Relaxed point defects in ZrEu4N4 (R-3m)

Each is one defect in a periodic cell, named by the atoms that it adds and removes. Nearby atoms may have rearranged, and its site needn't be the most stable one. Unless it was free, the lattice is the bulk crystal's, which may come from another functional.

One interstitial H atom (Eu28HN28Zr7), relaxed in r2SCAN with the lattice free:
64
Lattice="-8.6436 -2.9942 0 15.5585 -2.9942 0 25.9308 -4.9904 15.3311" pbc="T T T"
N 5.19 -5.01 1.158
N 8.646 -5.007 1.157
N 12.106 -5.003 1.158
N -0.001 -2.011 1.158
N 3.46 -2.012 1.158
N 6.917 -2.011 1.157
N 10.376 -2.012 1.157
Eu 0.004 -4.004 2.775
Eu 3.464 -4.01 2.778
Eu 6.913 -4.01 2.775
Eu 10.378 -4.011 2.775
Eu 13.832 -4.008 2.79
Eu 17.286 -4.011 2.778
Eu 5.188 -1.01 2.778
N 10.379 -6.003 4.363
N 13.832 -6.004 4.392
N 17.287 -6.001 4.363
N 5.188 -3.014 4.363
N 8.646 -3.01 4.355
N 12.104 -3.009 4.392
N 15.561 -3.011 4.392
Eu 8.661 -5.001 5.649
Eu 22.473 -5.022 5.649
Eu 10.363 -2.001 5.649
Eu 5.187 -5.017 5.696
Eu 12.114 -5.002 5.696
Eu 15.553 -5 5.696
Eu 19.019 -5.006 5.653
H 13.832 -4.008 7.629
Eu 10.36 -6.009 9.609
Eu 13.834 -5.994 9.562
Eu 17.302 -6.015 9.609
Eu 20.75 -5.989 9.609
Eu 24.205 -6.004 9.604
Eu 27.671 -6.011 9.562
Eu 31.11 -6.008 9.562
N 20.748 -8.001 10.865
N 24.201 -8.002 10.895
N 27.662 -8 10.865
N 15.561 -5.007 10.865
N 19.019 -5.006 10.903
N 22.477 -5.002 10.895
N 25.937 -5.009 10.895
Eu 15.557 -7.001 12.479
Eu 19.018 -7.007 12.482
Eu 22.477 -7.007 12.479
Eu 25.937 -6.999 12.479
Eu 29.391 -7.002 12.467
Eu 32.845 -7 12.482
Eu 36.31 -7.001 12.482
N 25.934 -8.998 14.1
N 29.39 -8.995 14.099
N 32.847 -8.999 14.1
N 20.748 -6.005 14.1
N 24.205 -6.004 14.1
N 27.666 -6.005 14.099
N 31.117 -6.007 14.099
Zr 20.744 -8.003 15.293
Zr 24.208 -7.998 15.296
Zr 27.666 -8.002 15.293
Zr 31.119 -7.997 15.293
Zr 34.577 -8 15.294
Zr 38.035 -8.004 15.296
Zr 25.93 -5.004 15.296
